Relaxed surfaces of YMgNi4 (F-43m)

Miller indices refer to the conventional cell with roughly a = 6.9 Å. A slab's termination, or an adsorbate's site, needn't be the most stable one. Unless it was free, the lattice is the bulk crystal's, which may come from another functional.

A (111) slab (2 Mg, 8 Ni and 2 Y atoms), relaxed in RPBE with the first 7 atoms held:
12
Lattice="5.0077 0 0 -2.5038 4.3368 0 0 0 22.9807" pbc="T T F"
Ni 0 2.891 6.568
Y 0 0 6.863
Ni 2.504 0.007 8.488
Ni 1.258 2.165 8.488
Ni 3.75 2.165 8.488
Mg 0 0 9.992
Ni 2.504 1.446 10.489
Y 0 2.891 10.987
Ni 1.239 0.715 12.526
Ni 3.769 0.715 12.526
Ni 2.504 2.906 12.526
Mg 0 2.891 13.942

A (111) slab with CO added as an adsorbate (1 C, 2 Mg, 8 Ni, 1 O and 2 Y atoms), relaxed in RPBE with the first 7 atoms held:
14
Lattice="5.0077 0 0 -2.5038 4.3368 0 0 0 22.9807" pbc="T T F"
Mg 0 2.891 6.517
Ni 1.239 0.715 7.946
Ni 3.769 0.715 7.946
Ni 2.504 2.906 7.946
Y 0 2.891 9.467
Ni 2.504 1.446 9.992
Mg 0 0 10.489
Ni 2.504 0.006 11.996
Ni 1.257 2.166 11.996
Ni 3.751 2.166 11.995
Y 5.007 0 13.653
Ni -0.001 2.891 13.961
C -0.004 2.891 15.696
O -0.006 2.89 16.869
